Relaxed structures from a DFT study of a free-standing 0.44 nm thick (0001) film of TaSi2 (P6222); 2 atomic layers

They can include metastable forms, forms that only their symmetry keeps from distorting, and reference structures, such as a clean host or a free molecule. Many lattices were held, and may come from another functional.

A bulk crystal (TaSi2), relaxed in r2SCAN with the lattice free:
{"group": "P6_222", "cell": {"a": 4.783, "c": 6.556}, "sites": [["Si", "6j", 0.1583, 0.3166, 0.5], ["Ta", "3d", 0, 0.5, "1/6"]]}

A bulk crystal (TaSi2), relaxed in PBEsol with the lattice free:
{"group": "P6_222", "cell": {"a": 4.765, "c": 6.556}, "sites": [["Si", "6j", 0.1592, 0.3185, 0.5], ["Ta", "3d", 0, 0.5, "1/6"]]}

A bulk crystal (TaSi2), relaxed in RPBE with the lattice free:
{"group": "P6_222", "cell": {"a": 4.828, "c": 6.622}, "sites": [["Si", "6j", 0.1587, 0.3174, 0.5], ["Ta", "3d", 0, 0.5, "1/6"]]}

A film (4 Si and 2 Ta atoms), relaxed in PBEsol:
6
Lattice="4.7827 0 0 2.3914 4.142 0 0 0 17.2" pbc="T T F"
Si 4.735 1.25 7.398
Si 2.538 2.743 7.399
Ta 4.884 3.979 7.658
Ta 5.888 2.24 9.469
Si 3.642 0.827 9.729
Si 3.453 3.479 9.731

A film (4 Si and 2 Ta atoms), relaxed in PBEsol:
6
Lattice="4.7827 0 0 2.3914 4.142 0 0 0 17.2" pbc="T T F"
Si 4.651 1.305 7.409
Si 2.523 2.837 7.409
Ta 2.391 0 7.748
Ta 1.196 2.071 9.452
Si 3.719 0.766 9.791
Si 3.455 3.376 9.791

A film (4 Si and 2 Ta atoms), relaxed in r2SCAN:
6
Lattice="4.7827 0 0 2.3914 4.142 0 0 0 17.2" pbc="T T F"
Si 4.711 1.27 7.397
Si 2.533 2.774 7.397
Ta 4.885 3.976 7.651
Ta 5.886 2.244 9.477
Si 3.669 0.807 9.731
Si 3.455 3.445 9.731
